Relaxed point defects in Hg3I2As4O12 (P-1)

Each is one defect in a periodic cell, named by the atoms that it adds and removes. Nearby atoms may have rearranged, and its site needn't be the most stable one. Unless it was free, the lattice is the bulk crystal's, which may come from another functional.

One interstitial Hg atom (As16Hg13I8O48, charge +2), relaxed in r2SCAN+rVV10:
85
Lattice="-9.6548 -0.0018 -0.0114 -4.8263 8.4436 -0.0205 0.2717 -1.0552 -16.8606" pbc="T T T"
O -8.525 0.517 -15.445
O -3.699 0.519 -15.4
O -6.101 1.563 -15.427
O -1.286 1.553 -15.415
O -8.85 3.154 -15.424
O -4.013 3.152 -15.365
O -6.105 4.742 -15.421
O -10.938 4.751 -15.443
O -8.521 5.793 -15.441
O -3.703 5.781 -15.42
O -11.256 7.371 -15.41
O -6.428 7.378 -15.38
As -7.017 0.353 -14.414
As -2.2 0.352 -14.379
As -9.429 1.738 -14.427
As -4.605 1.74 -14.379
As -9.429 4.572 -14.43
As -4.606 4.568 -14.383
As -11.855 5.959 -14.417
As -7.017 5.955 -14.408
O -5.539 0.553 -13.359
O -7.947 1.542 -13.389
O -10.022 3.157 -13.39
O -7.951 4.772 -13.381
O -3.111 4.778 -13.352
O -10.359 5.755 -13.377
O -5.535 5.759 -13.357
O -12.432 7.388 -13.376
O -0.699 0.56 -13.346
O -3.114 1.54 -13.337
O -5.208 3.156 -13.33
O -7.6 7.369 -13.338
Hg -9.269 7.339 -11.964
Hg -14.096 7.43 -11.984
Hg -11.553 3.168 -11.883
Hg -6.829 3.16 -11.878
I -8.631 3.166 -9.978
I -5.909 -0.538 -9.851
I -3.67 3.144 -9.928
I -5.604 6.924 -9.683
Hg -12.693 5.878 -8.744
I -10.667 4.616 -7.087
I -5.687 3.901 -6.982
I -7.921 0.091 -6.886
I -3.057 0.064 -6.913
Hg -4.963 0.007 -5.087
Hg -0.236 -0.044 -5.098
Hg -7.393 4.206 -5.047
Hg -2.628 4.197 -5.041
O -6.585 -0.011 -3.598
O -1.777 -0.014 -3.565
O -8.695 1.598 -3.61
O -3.87 1.602 -3.558
O -11.117 2.592 -3.612
O -6.272 2.593 -3.575
O -9.03 4.215 -3.643
O -4.202 4.203 -3.581
O -11.107 5.827 -3.614
O -6.278 5.827 -3.584
O -13.526 6.815 -3.61
O -8.691 6.823 -3.597
As -7.204 1.403 -2.564
As -9.615 2.792 -2.585
As -9.618 5.633 -2.576
As -12.026 7.02 -2.585
As -7.206 7.017 -2.552
As -2.375 1.408 -2.539
As -4.793 2.79 -2.527
As -4.786 5.634 -2.549
O -7.791 -0.009 -1.572
O -10.202 4.211 -1.598
O -2.957 -0.008 -1.535
O -10.527 1.597 -1.538
O -5.714 1.59 -1.503
O -8.119 2.623 -1.548
O -3.285 2.62 -1.502
O -5.37 4.218 -1.548
O -12.938 5.814 -1.542
O -8.119 5.8 -1.537
O -10.532 6.834 -1.543
O -5.705 6.835 -1.516
Hg -7.241 4.205 -0.064
Hg -2.415 4.219 -0.055
Hg -9.664 8.435 -0.075
Hg -4.835 8.43 -0.071

One interstitial Hg atom (As16Hg13I8O48, charge +1, atomic moments summing to 0.7 μB), loosely relaxed in r2SCAN+rVV10:
85
Lattice="-9.6548 -0.0018 -0.0114 -4.8263 8.4436 -0.0205 0.2717 -1.0552 -16.8606" pbc="T T T"
O -8.499 0.529 -15.432
O -3.673 0.531 -15.422
O -6.082 1.563 -15.424
O -1.258 1.568 -15.426
O -8.827 3.164 -15.399
O -3.998 3.157 -15.373
O -10.912 4.758 -15.431
O -6.077 4.75 -15.432
O -8.495 5.79 -15.441
O -3.667 5.781 -15.417
O -11.246 7.378 -15.393
O -6.408 7.382 -15.402
As -6.999 0.36 -14.391
As -2.169 0.361 -14.394
As -9.41 1.745 -14.408
As -4.584 1.738 -14.383
As -9.407 4.587 -14.405
As -4.58 4.576 -14.382
As -11.824 5.96 -14.392
As -6.991 5.961 -14.411
O -5.508 0.552 -13.356
O -0.679 0.563 -13.358
O -3.09 1.546 -13.356
O -7.922 1.553 -13.369
O -10.007 3.168 -13.37
O -7.917 4.78 -13.375
O -10.327 5.776 -13.365
O -5.505 5.771 -13.367
O -12.422 7.389 -13.358
O -7.584 7.382 -13.371
O -5.186 3.161 -13.341
O -3.087 4.772 -13.345
Hg -14 7.413 -11.894
Hg -9.118 7.393 -11.86
Hg -11.529 3.143 -11.841
Hg -6.763 3.17 -11.849
I -8.595 3.18 -9.99
I -3.678 2.928 -9.946
I -6.094 7.27 -9.95
I -10.859 7.669 -9.904
Hg -13.075 5.814 -8.505
I -8.062 0.247 -6.973
I -5.698 4.024 -7.04
I -10.471 4.341 -7.015
I -3.154 -0.017 -6.947
Hg -5.009 -0.019 -5.102
Hg -0.254 0.005 -5.11
Hg -7.488 4.205 -5.111
Hg -2.609 4.184 -5.079
O -6.595 -0.01 -3.609
O -1.778 -0.016 -3.575
O -8.697 1.603 -3.592
O -3.865 1.598 -3.578
O -11.109 2.589 -3.588
O -6.279 2.6 -3.594
O -9.026 4.21 -3.596
O -4.189 4.206 -3.611
O -11.105 5.822 -3.603
O -6.285 5.82 -3.601
O -13.524 6.822 -3.626
O -8.695 6.815 -3.591
As -7.201 1.413 -2.568
As -9.617 2.789 -2.553
As -4.788 2.792 -2.558
As -9.62 5.632 -2.558
As -4.787 5.635 -2.577
As -12.029 7.019 -2.59
As -7.204 7.008 -2.561
As -2.377 1.405 -2.539
O -7.786 -0.007 -1.577
O -10.204 4.212 -1.566
O -5.366 4.217 -1.576
O -12.944 5.814 -1.555
O -2.959 -0.013 -1.546
O -10.529 1.584 -1.52
O -5.704 1.589 -1.525
O -8.113 2.618 -1.527
O -3.289 2.621 -1.516
O -8.117 5.805 -1.525
O -10.535 6.843 -1.538
O -5.698 6.837 -1.535
Hg -7.227 4.21 -0.05
Hg -14.465 8.423 -0.066
Hg -9.659 8.439 -0.059
Hg -2.418 4.228 -0.044

One interstitial As atom (As17Hg12I8O48, charge +5), loosely relaxed in r2SCAN+rVV10:
85
Lattice="-9.6548 -0.0018 -0.0114 -4.8263 8.4436 -0.0205 0.2717 -1.0552 -16.8606" pbc="T T T"
O -8.595 0.525 -15.412
O -3.741 0.527 -15.38
O -6.167 1.572 -15.382
O -4.041 3.173 -15.371
O -11.006 4.786 -15.441
O -8.467 5.801 -15.374
O -3.768 5.817 -15.353
O -6.385 7.45 -15.425
O -1.354 1.675 -15.275
O -8.921 3.174 -15.303
O -6.169 4.735 -15.332
O -11.302 7.401 -15.347
As -9.494 4.656 -14.539
As -7.106 0.37 -14.369
As -2.233 0.363 -14.369
As -9.459 1.702 -14.359
As -4.657 1.77 -14.417
As -4.633 4.564 -14.351
As -11.925 6.003 -14.368
As -6.934 6.086 -14.436
O -10.362 5.797 -13.381
O -7.619 7.368 -13.374
O -5.599 0.591 -13.31
O -0.752 0.553 -13.282
O -3.205 1.498 -13.295
O -7.996 1.57 -13.339
O -5.232 3.157 -13.326
O -3.138 4.777 -13.312
O -5.571 5.773 -13.284
O -12.485 7.399 -13.288
O -8.132 4.639 -13.159
O -10.123 3.191 -13.109
Hg -4.684 -0.679 -11.885
Hg -2.404 3.034 -11.866
As -9.237 4.212 -11.812
Hg -4.57 7.441 -11.843
Hg -5.716 3.032 -11.119
I -8.133 2.311 -10.163
I -8.5 6.675 -9.757
I -3.504 3.435 -9.494
I -5.514 7.526 -9.263
I -8.247 -0.448 -7.311
I -10.558 4.3 -7.067
I -5.976 4.342 -7.14
I -2.94 0.52 -6.704
Hg -0.236 0.024 -5.064
Hg -2.652 4.207 -5.101
Hg -7.547 4.265 -5.084
Hg -4.903 0.011 -5.002
O -6.65 0.011 -3.689
O -13.575 6.855 -3.661
O -8.772 1.625 -3.637
O -11.182 2.632 -3.551
O -6.324 2.639 -3.631
O -9.072 4.239 -3.571
O -4.227 4.235 -3.615
O -11.137 5.838 -3.605
O -6.343 5.854 -3.572
O -1.812 0.017 -3.5
O -3.905 1.622 -3.539
O -8.729 6.844 -3.549
As -7.252 1.443 -2.637
As -9.684 2.823 -2.557
As -4.842 2.83 -2.573
As -4.834 5.664 -2.595
As -12.067 7.044 -2.636
As -2.423 1.431 -2.495
As -9.664 5.655 -2.538
As -7.242 7.043 -2.514
O -7.813 0.025 -1.636
O -5.784 1.638 -1.556
O -8.17 2.617 -1.563
O -5.397 4.247 -1.574
O -12.993 5.869 -1.58
O -2.999 0.014 -1.478
O -10.582 1.645 -1.478
O -3.369 2.628 -1.478
O -10.234 4.245 -1.53
O -8.171 5.841 -1.477
O -5.738 6.837 -1.498
O -10.591 6.879 -1.54
Hg -9.617 -0.005 -0.169
Hg -7.25 4.2 -0.152
Hg -2.486 4.236 -0.153
Hg -4.918 0.071 -0.139

One interstitial As atom (As17Hg12I8O48, charge +3), relaxed in r2SCAN+rVV10:
85
Lattice="-9.6548 -0.0018 -0.0114 -4.8263 8.4436 -0.0205 0.2717 -1.0552 -16.8606" pbc="T T T"
Hg -6.966 3.155 -16.874
O -3.698 0.501 -15.407
O -6.122 1.533 -15.376
O -1.273 1.54 -15.372
O -4.027 3.134 -15.399
O -10.951 4.737 -15.391
O -6.118 4.735 -15.427
O -8.547 5.766 -15.405
O -3.704 5.791 -15.402
O -6.433 7.356 -15.374
O -8.533 0.509 -15.344
O -8.86 3.137 -15.335
O -11.268 7.372 -15.328
As -2.192 0.333 -14.368
As -4.607 1.718 -14.389
As -9.454 4.555 -14.361
As -4.604 4.555 -14.415
As -7.046 5.937 -14.399
As -11.861 5.951 -14.367
As -7.036 0.342 -14.32
As -9.439 1.733 -14.33
O -3.124 1.523 -13.352
O -5.187 3.144 -13.363
O -5.556 5.717 -13.357
O -0.717 0.536 -13.295
O -5.53 0.552 -13.302
O -7.945 1.544 -13.285
O -10.054 3.146 -13.294
O -7.954 4.762 -13.338
O -3.14 4.761 -13.345
O -10.375 5.743 -13.323
O -12.446 7.361 -13.276
O -7.609 7.365 -13.342
Hg -9.27 7.399 -11.952
Hg -6.714 3.201 -11.868
Hg -2.051 3.151 -11.858
Hg -4.538 7.268 -11.949
I -8.554 3.326 -9.971
I -3.818 3.088 -9.934
I -6.254 7.501 -9.88
I -10.637 6.987 -9.743
As -8.311 5.798 -8.453
I -5.986 4.607 -7.158
I -7.975 0.077 -6.956
I -10.37 4.098 -7.029
I -3.243 -0.168 -6.92
Hg -9.749 0.012 -5.029
Hg -5.091 -0.039 -5.021
Hg -7.359 4.206 -4.955
Hg -12.09 4.336 -4.958
O -1.748 0.016 -3.594
O -3.857 1.618 -3.603
O -11.084 2.626 -3.593
O -6.272 2.61 -3.585
O -9.02 4.241 -3.565
O -4.183 4.245 -3.632
O -11.074 5.889 -3.551
O -6.255 5.862 -3.585
O -13.49 6.845 -3.563
O -8.677 6.844 -3.569
O -6.616 0.018 -3.524
O -8.677 1.64 -3.535
As -2.363 1.429 -2.558
As -4.766 2.82 -2.568
As -7.194 1.444 -2.497
As -9.61 2.829 -2.518
As -9.585 5.668 -2.508
As -4.769 5.654 -2.541
As -12.026 7.052 -2.493
As -7.176 7.05 -2.548
O -2.942 0.025 -1.553
O -5.36 4.233 -1.58
O -7.776 0.029 -1.488
O -10.529 1.622 -1.516
O -5.679 1.629 -1.511
O -8.104 2.662 -1.48
O -3.268 2.653 -1.545
O -10.197 4.249 -1.534
O -12.926 5.815 -1.506
O -8.083 5.841 -1.502
O -10.512 6.871 -1.481
O -5.679 6.868 -1.517
Hg -4.836 0.008 -0.014
Hg -0.019 0.023 -0.005
Hg -2.402 4.196 -0.011

One interstitial As atom (As17Hg12I8O48, charge +2, atomic moments summing to 0.6 μB), relaxed in r2SCAN+rVV10:
85
Lattice="-9.6548 -0.0018 -0.0114 -4.8263 8.4436 -0.0205 0.2717 -1.0552 -16.8606" pbc="T T T"
O -8.492 0.532 -15.367
O -3.664 0.534 -15.414
O -6.083 1.563 -15.39
O -1.239 1.568 -15.392
O -3.994 3.163 -15.383
O -10.902 4.748 -15.404
O -6.081 4.755 -15.419
O -8.497 5.778 -15.403
O -3.662 5.8 -15.41
O -11.231 7.388 -15.364
O -6.409 7.379 -15.385
O -8.816 3.156 -15.334
As -2.159 0.361 -14.379
As -4.573 1.745 -14.384
As -9.407 4.576 -14.359
As -4.575 4.586 -14.393
As -11.813 5.962 -14.39
As -6.994 5.962 -14.387
As -6.99 0.365 -14.349
As -9.404 1.744 -14.342
O -3.086 1.549 -13.353
O -5.165 3.168 -13.351
O -5.502 5.77 -13.355
O -7.583 7.394 -13.355
O -5.488 0.56 -13.322
O -0.681 0.554 -13.323
O -7.907 1.553 -13.301
O -10.013 3.164 -13.3
O -7.91 4.784 -13.33
O -3.091 4.784 -13.347
O -10.329 5.771 -13.34
O -12.385 7.38 -13.32
Hg -11.654 3.16 -11.859
Hg -13.98 7.373 -11.903
Hg -9.175 7.412 -11.908
Hg -6.696 3.225 -11.833
I -3.825 3.076 -9.953
I -8.518 3.292 -9.897
I -6.012 7.591 -9.927
I -10.645 6.929 -9.773
As -8.316 5.8 -8.453
I -5.986 4.675 -7.135
I -3.285 -0.134 -6.99
I -10.625 4.013 -6.99
I -7.988 0.087 -6.935
Hg -5.107 -0.064 -5.055
Hg -0.147 0.002 -5.029
Hg -7.453 4.194 -4.999
Hg -2.647 4.231 -5.004
O -1.788 -0.003 -3.587
O -3.894 1.609 -3.587
O -11.12 2.608 -3.564
O -6.313 2.602 -3.565
O -9.045 4.212 -3.553
O -4.242 4.225 -3.587
O -11.126 5.836 -3.553
O -6.298 5.834 -3.567
O -13.537 6.822 -3.56
O -8.717 6.822 -3.577
O -6.637 -0.007 -3.536
O -8.715 1.613 -3.534
As -7.228 1.417 -2.504
As -2.397 1.417 -2.546
As -9.642 2.801 -2.508
As -4.812 2.797 -2.538
As -9.633 5.644 -2.521
As -4.814 5.644 -2.518
As -12.053 7.02 -2.514
As -7.22 7.029 -2.549
O -2.984 0.006 -1.553
O -7.807 -0.001 -1.505
O -10.562 1.594 -1.495
O -5.719 1.599 -1.498
O -8.137 2.628 -1.474
O -3.309 2.63 -1.52
O -10.218 4.226 -1.523
O -5.396 4.217 -1.544
O -12.965 5.806 -1.497
O -8.13 5.827 -1.504
O -10.547 6.85 -1.489
O -5.725 6.857 -1.503
Hg -9.662 0.014 -0.013
Hg -7.249 4.224 -0.018
Hg -2.411 4.203 -0.014
Hg -9.65 8.437 -0.03

O in place of one I atom (As16Hg12I7O49, charge -1), loosely relaxed in r2SCAN+rVV10:
84
Lattice="-9.6548 -0.0018 -0.0114 -4.8263 8.4436 -0.0205 0.2717 -1.0552 -16.8606" pbc="T T T"
Hg -9.444 7.385 -16.851
Hg 0.219 -1.04 -16.826
Hg -7.03 3.161 -16.847
Hg -2.2 3.168 -16.834
O -8.591 0.586 -15.39
O -3.762 0.576 -15.408
O -6.172 1.587 -15.389
O -1.343 1.595 -15.4
O -8.912 3.193 -15.4
O -4.119 3.193 -15.351
O -11.006 4.795 -15.42
O -6.171 4.798 -15.412
O -8.596 5.805 -15.422
O -3.765 5.817 -15.421
O -11.357 7.415 -15.368
O -6.525 7.423 -15.376
As -9.518 4.582 -14.352
As -4.672 4.618 -14.352
As -11.922 5.981 -14.359
As -7.101 6.001 -14.385
As -7.101 0.394 -14.348
As -2.264 0.415 -14.341
As -9.51 1.811 -14.333
As -4.669 1.77 -14.337
O -8.012 4.82 -13.351
O -10.416 5.826 -13.364
O -5.606 5.823 -13.353
O -5.6 0.573 -13.325
O -0.76 0.571 -13.336
O -8.005 1.591 -13.321
O -3.19 1.589 -13.333
O -10.103 3.2 -13.339
O -5.31 3.2 -13.314
O -3.199 4.816 -13.339
O -12.528 7.421 -13.332
O -7.698 7.423 -13.344
Hg -14.058 7.384 -11.818
Hg -9.202 7.428 -11.809
Hg -6.747 3.263 -11.748
Hg -10.002 3.22 -10.525
I -2.921 3.122 -10.17
O -7.987 3.384 -10.176
I -6.141 7.166 -9.887
I -10.922 7.338 -9.883
I -3.228 0.003 -6.974
I -8.09 0.079 -7.031
I -5.575 4.037 -7.02
I -10.318 4.315 -6.89
Hg -7.441 4.167 -5.16
Hg -5.068 -0.038 -5.123
Hg -0.251 -0.027 -5.124
Hg -2.634 4.176 -5.144
O -6.602 -0.04 -3.588
O -1.772 -0.034 -3.579
O -8.697 1.576 -3.576
O -3.868 1.579 -3.571
O -11.108 2.574 -3.582
O -6.282 2.569 -3.574
O -8.991 4.186 -3.584
O -4.184 4.183 -3.594
O -11.108 5.794 -3.589
O -6.286 5.798 -3.589
O -13.522 6.79 -3.597
O -8.696 6.797 -3.585
As -9.614 5.604 -2.554
As -4.793 5.605 -2.554
As -12.03 6.987 -2.561
As -7.204 6.994 -2.554
As -7.205 1.381 -2.544
As -2.376 1.387 -2.537
As -9.613 2.775 -2.549
As -4.79 2.771 -2.543
O -7.792 -0.037 -1.555
O -10.206 4.19 -1.561
O -5.383 4.19 -1.559
O -2.963 -0.029 -1.547
O -10.527 1.56 -1.517
O -5.699 1.555 -1.511
O -8.114 2.591 -1.511
O -3.288 2.603 -1.51
O -12.944 5.775 -1.531
O -8.113 5.787 -1.519
O -10.529 6.819 -1.527
O -5.699 6.823 -1.527

O in place of one Hg atom (As16Hg11I8O49, charge +2), loosely relaxed in r2SCAN+rVV10:
84
Lattice="-9.6548 -0.0018 -0.0114 -4.8263 8.4436 -0.0205 0.2717 -1.0552 -16.8606" pbc="T T T"
Hg -6.98 3.168 -16.866
Hg -9.455 7.384 -16.87
Hg 0.203 -1.044 -16.842
Hg -2.216 3.171 -16.849
O -10.982 4.859 -15.476
O -8.559 0.608 -15.354
O -3.761 0.584 -15.355
O -1.327 1.597 -15.426
O -8.849 3.23 -15.445
O -8.546 5.863 -15.371
O -3.769 5.879 -15.378
O -11.31 7.467 -15.36
O -6.15 1.649 -15.324
O -4.086 3.233 -15.328
O -6.147 4.829 -15.294
O -6.478 7.449 -15.295
As -9.491 1.856 -14.399
As -9.5 4.616 -14.421
As -11.897 6.025 -14.385
As -7.065 0.423 -14.324
As -2.257 0.452 -14.328
As -4.631 1.818 -14.306
As -4.626 4.648 -14.304
As -7.069 6.048 -14.307
O -10.116 3.239 -13.452
O -10.398 5.823 -13.395
O -5.582 0.632 -13.265
O -0.752 0.663 -13.331
O -8.002 1.635 -13.291
O -3.152 1.633 -13.297
O -8.011 4.847 -13.304
O -3.141 4.852 -13.323
O -12.469 7.453 -13.311
O -5.213 3.237 -13.25
O -5.574 5.851 -13.227
O -7.653 7.467 -13.245
Hg -6.986 3.244 -11.962
Hg -4.592 7.536 -11.962
Hg -9.4 7.359 -11.929
O -9.419 3.584 -10.938
I -11.256 3.138 -10.798
I -11.091 6.574 -10.037
I -0.699 0.506 -9.714
I -7.917 3.684 -9.356
I -5.842 3.862 -7.159
I -13.339 7.746 -7.209
I -3.515 -0.067 -7.123
I -10.509 3.963 -6.914
Hg -5.071 -0.087 -5.053
Hg -0.279 -0.101 -5.042
Hg -7.462 4.139 -5.037
Hg -2.623 4.121 -4.996
O -6.667 -0.078 -3.598
O -1.844 -0.059 -3.558
O -8.763 1.53 -3.592
O -3.918 1.544 -3.563
O -11.16 2.528 -3.552
O -6.336 2.527 -3.591
O -9.072 4.151 -3.586
O -4.274 4.151 -3.613
O -11.157 5.762 -3.583
O -6.342 5.774 -3.601
O -13.571 6.753 -3.598
O -8.75 6.758 -3.573
As -7.268 1.34 -2.551
As -4.851 5.578 -2.554
As -12.081 6.953 -2.553
As -2.439 1.354 -2.505
As -9.665 2.732 -2.533
As -4.847 2.731 -2.543
As -9.67 5.57 -2.534
As -7.263 6.964 -2.541
O -7.849 -0.072 -1.556
O -10.257 4.152 -1.553
O -5.445 4.158 -1.569
O -3.022 -0.064 -1.52
O -5.763 1.524 -1.521
O -0.925 1.524 -1.483
O -8.162 2.555 -1.525
O -3.351 2.578 -1.5
O -8.162 5.747 -1.511
O -3.346 5.739 -1.524
O -10.582 6.79 -1.521
O -5.756 6.784 -1.527

O in place of one Hg atom (As16Hg11I8O49, charge -2), loosely relaxed in r2SCAN+rVV10:
84
Lattice="-9.6548 -0.0018 -0.0114 -4.8263 8.4436 -0.0205 0.2717 -1.0552 -16.8606" pbc="T T T"
Hg 0.263 -1.045 -16.771
Hg -11.777 3.175 -16.797
Hg -6.952 3.176 -16.799
Hg -9.39 7.385 -16.797
O -8.492 0.57 -15.403
O -3.671 0.56 -15.402
O -1.242 1.545 -15.422
O -6.066 1.556 -15.413
O -8.826 3.178 -15.435
O -4.008 3.18 -15.407
O -10.899 4.812 -15.437
O -6.068 4.804 -15.418
O -8.494 5.785 -15.411
O -3.672 5.8 -15.414
O -11.274 7.404 -15.365
O -6.449 7.396 -15.359
As -11.833 5.965 -14.355
As -7.003 0.399 -14.341
As -2.177 0.397 -14.336
As -9.414 1.798 -14.342
As -4.578 1.789 -14.33
As -9.416 4.561 -14.346
As -4.58 4.576 -14.337
As -7.007 5.964 -14.349
O -10.057 3.181 -13.41
O -5.221 3.185 -13.372
O -10.319 5.817 -13.37
O -0.663 0.548 -13.347
O -5.5 0.561 -13.335
O -7.91 1.593 -13.339
O -3.085 1.584 -13.339
O -7.912 4.773 -13.34
O -3.093 4.79 -13.342
O -5.502 5.808 -13.344
O -12.432 7.412 -13.327
O -7.608 7.402 -13.32
Hg -14.002 7.416 -11.833
Hg -9.185 7.406 -11.83
Hg -6.59 3.182 -11.085
O -11.428 3.579 -10.717
I -9.367 3.103 -10.31
I -3.645 3.053 -10.19
I -6.113 7.225 -9.898
I -10.946 7.489 -9.905
I -10.652 3.995 -7.112
I -5.797 4.002 -7.114
I -3.215 -0.04 -6.987
I -8.072 0.096 -7.017
Hg -5.057 -0.001 -5.112
Hg -0.241 0.014 -5.114
Hg -7.496 4.183 -5.137
Hg -2.674 4.193 -5.131
O -6.597 -0.006 -3.589
O -1.768 -0.006 -3.577
O -8.685 1.608 -3.576
O -3.856 1.61 -3.567
O -11.097 2.595 -3.574
O -6.27 2.597 -3.57
O -9.013 4.214 -3.596
O -4.188 4.215 -3.586
O -11.099 5.828 -3.595
O -6.273 5.826 -3.587
O -13.514 6.822 -3.6
O -8.685 6.824 -3.592
As -9.608 5.639 -2.553
As -12.023 7.017 -2.559
As -7.195 7.018 -2.551
As -7.195 1.412 -2.534
As -2.366 1.415 -2.523
As -9.608 2.796 -2.538
As -4.781 2.797 -2.529
As -4.781 5.639 -2.545
O -7.788 -0.007 -1.555
O -10.202 4.221 -1.567
O -5.376 4.221 -1.554
O -2.96 -0.004 -1.545
O -10.511 1.575 -1.511
O -5.685 1.575 -1.508
O -8.1 2.634 -1.517
O -3.272 2.637 -1.506
O -12.927 5.801 -1.536
O -8.1 5.804 -1.53
O -10.514 6.86 -1.534
O -5.686 6.859 -1.526

O in place of one Hg atom (As16Hg11I8O49, charge +1, atomic moments summing to 0.7 μB), loosely relaxed in r2SCAN+rVV10:
84
Lattice="-9.6548 -0.0018 -0.0114 -4.8263 8.4436 -0.0205 0.2717 -1.0552 -16.8606" pbc="T T T"
Hg -6.993 3.171 -16.865
Hg -9.439 7.37 -16.864
Hg 0.201 -1.054 -16.838
Hg -2.219 3.167 -16.847
O -10.986 4.84 -15.462
O -8.561 0.604 -15.376
O -3.761 0.575 -15.379
O -6.151 1.637 -15.353
O -1.334 1.588 -15.442
O -8.866 3.218 -15.433
O -8.554 5.831 -15.373
O -3.763 5.853 -15.393
O -11.321 7.447 -15.373
O -4.087 3.219 -15.328
O -6.152 4.803 -15.331
O -6.496 7.428 -15.337
As -7.068 0.416 -14.352
As -9.504 1.839 -14.396
As -9.509 4.599 -14.395
As -11.898 6.007 -14.382
As -2.254 0.43 -14.347
As -4.637 1.8 -14.318
As -4.639 4.638 -14.312
As -7.065 6.022 -14.331
O -0.747 0.623 -13.361
O -10.131 3.217 -13.435
O -10.399 5.827 -13.384
O -5.59 0.614 -13.297
O -8.003 1.62 -13.307
O -3.159 1.605 -13.312
O -5.233 3.219 -13.26
O -8.008 4.825 -13.308
O -3.154 4.843 -13.325
O -5.577 5.84 -13.272
O -12.484 7.444 -13.335
O -7.659 7.441 -13.291
Hg -6.994 3.219 -11.946
Hg -9.295 7.384 -11.891
Hg -14.095 7.542 -11.908
O -9.64 3.466 -10.917
I -11.504 3.152 -10.704
I -1.132 -0.122 -9.878
I -10.987 7.108 -9.934
I -8.109 3.487 -9.405
I -5.893 3.813 -7.215
I -8.089 -0.201 -6.955
I -3.307 -0.034 -6.955
I -10.525 4.295 -6.952
Hg -5.111 -0.086 -5.091
Hg -0.272 -0.065 -5.078
Hg -7.469 4.12 -5.051
Hg -2.613 4.144 -5.011
O -6.651 -0.07 -3.566
O -1.821 -0.064 -3.568
O -8.742 1.547 -3.569
O -3.909 1.541 -3.569
O -11.145 2.534 -3.564
O -6.325 2.531 -3.58
O -4.254 4.147 -3.617
O -9.059 4.158 -3.582
O -11.149 5.773 -3.573
O -6.333 5.763 -3.605
O -13.562 6.756 -3.588
O -8.744 6.767 -3.575
As -4.838 5.576 -2.557
As -7.25 6.963 -2.554
As -7.255 1.349 -2.531
As -2.424 1.353 -2.521
As -9.652 2.74 -2.528
As -4.831 2.729 -2.544
As -9.662 5.58 -2.534
As -12.076 6.961 -2.541
O -10.248 4.16 -1.553
O -5.425 4.157 -1.571
O -7.843 -0.066 -1.536
O -3.005 -0.064 -1.532
O -5.747 1.531 -1.508
O -0.916 1.529 -1.489
O -8.151 2.568 -1.504
O -3.332 2.577 -1.509
O -3.337 5.739 -1.517
O -8.153 5.755 -1.514
O -10.573 6.793 -1.509
O -5.749 6.78 -1.531

O in place of one Hg atom (As16Hg11I8O49, charge -1, atomic moments summing to 0.8 μB), loosely relaxed in r2SCAN+rVV10:
84
Lattice="-9.6548 -0.0018 -0.0114 -4.8263 8.4436 -0.0205 0.2717 -1.0552 -16.8606" pbc="T T T"
Hg -6.983 3.174 -16.852
Hg -9.393 7.373 -16.852
Hg 0.26 -1.036 -16.827
Hg -11.794 3.175 -16.847
O -3.686 0.549 -15.42
O -8.516 0.57 -15.415
O -6.089 1.572 -15.416
O -1.271 1.564 -15.422
O -8.838 3.178 -15.43
O -4.03 3.179 -15.372
O -10.926 4.791 -15.434
O -6.089 4.781 -15.415
O -8.514 5.782 -15.416
O -3.685 5.805 -15.424
O -11.279 7.399 -15.384
O -6.452 7.398 -15.38
As -7.025 0.383 -14.377
As -2.188 0.391 -14.35
As -9.44 1.8 -14.357
As -4.587 1.754 -14.365
As -9.442 4.558 -14.357
As -4.587 4.606 -14.361
As -11.842 5.968 -14.365
As -7.021 5.976 -14.382
O -0.68 0.551 -13.36
O -7.925 1.581 -13.354
O -10.04 3.18 -13.377
O -7.926 4.785 -13.352
O -10.333 5.814 -13.376
O -5.526 5.802 -13.353
O -12.451 7.414 -13.351
O -5.527 0.567 -13.348
O -3.113 1.571 -13.346
O -5.212 3.183 -13.34
O -3.114 4.797 -13.343
O -7.622 7.398 -13.345
Hg -6.754 3.206 -11.829
Hg -13.99 7.435 -11.829
Hg -9.164 7.395 -11.829
I -3.644 2.832 -10.226
I -8.56 3.065 -9.986
I -6.096 7.239 -9.912
I -10.942 7.562 -9.937
O -11.551 3.361 -9.795
I -8.062 0.033 -6.988
I -3.225 0.038 -6.994
I -5.67 4.081 -7.026
I -10.511 4.281 -7.01
Hg -5.073 0.001 -5.129
Hg -0.251 -0.004 -5.117
Hg -7.479 4.187 -5.138
Hg -2.667 4.219 -5.12
O -6.6 -0.009 -3.584
O -1.776 -0.004 -3.58
O -8.694 1.604 -3.584
O -3.869 1.607 -3.57
O -11.108 2.601 -3.587
O -6.28 2.598 -3.574
O -9.01 4.215 -3.602
O -4.194 4.213 -3.586
O -11.108 5.828 -3.594
O -6.283 5.827 -3.59
O -13.522 6.821 -3.596
O -8.695 6.829 -3.596
As -9.614 2.796 -2.555
As -9.615 5.64 -2.563
As -12.03 7.015 -2.561
As -7.202 7.022 -2.56
As -7.204 1.412 -2.543
As -2.376 1.42 -2.537
As -4.79 2.795 -2.536
As -4.793 5.639 -2.55
O -7.794 -0.007 -1.556
O -2.964 -0.001 -1.551
O -10.202 4.22 -1.575
O -5.383 4.22 -1.557
O -10.525 1.587 -1.521
O -5.7 1.583 -1.508
O -8.113 2.626 -1.52
O -3.283 2.636 -1.508
O -12.94 5.803 -1.531
O -8.113 5.813 -1.531
O -10.526 6.85 -1.53
O -5.699 6.855 -1.525
